Relaxed structures: antimonene on In2Se3-oct

In the stack, the two sheets are strained by up to about 3% to share a cell.

The stack (In14Sb14Se21), relaxed in r2SCAN+rVV10:
49
Lattice="10.7212 0 0 -5.3606 9.2848 0 0 0 25.8973" pbc="T T F"
Se 0.001 0 7.012
Se 6.894 1.327 7.013
Se 3.062 2.651 7.01
Se -0.765 3.98 7.007
Se 6.124 5.308 7.012
Se 2.298 6.632 7.007
Se -1.532 7.957 7.009
In 4.595 0.883 8.233
In 0.764 2.212 8.233
In 7.659 3.539 8.233
In 3.827 4.863 8.232
In 0.001 6.19 8.23
In -3.828 7.517 8.234
In 3.064 8.841 8.233
Se 4.595 0.882 10.754
Se 0.766 2.212 10.755
Se 7.66 3.539 10.753
Se 3.826 4.865 10.754
Se 0.001 6.189 10.751
Se -3.828 7.516 10.758
Se 3.064 8.841 10.755
In 2.296 0.43 12.422
In 9.207 1.774 12.417
In 5.354 3.098 12.406
In 1.53 4.425 12.422
In -2.299 5.748 12.42
In 4.587 7.084 12.423
In 0.767 8.391 12.417
Se 6.905 1.334 13.706
Se 3.057 2.633 13.729
Se -0.769 3.993 13.748
Se 6.106 5.31 13.729
Se -1.521 7.95 13.746
Se 0.004 0.004 13.757
Se 2.299 6.63 13.754
Sb 0.303 6.361 17.239
Sb 4.146 7.686 17.246
Sb 6.42 1.046 17.299
Sb -0.453 2.359 17.251
Sb 3.385 3.727 17.271
Sb 7.22 5.029 17.272
Sb -2.77 9.023 17.253
Sb 0.303 0.162 18.913
Sb 4.11 1.502 18.919
Sb 7.983 2.816 18.916
Sb 1.064 4.151 18.889
Sb 4.921 5.493 18.913
Sb -1.981 6.819 18.901
Sb 1.848 8.102 18.905
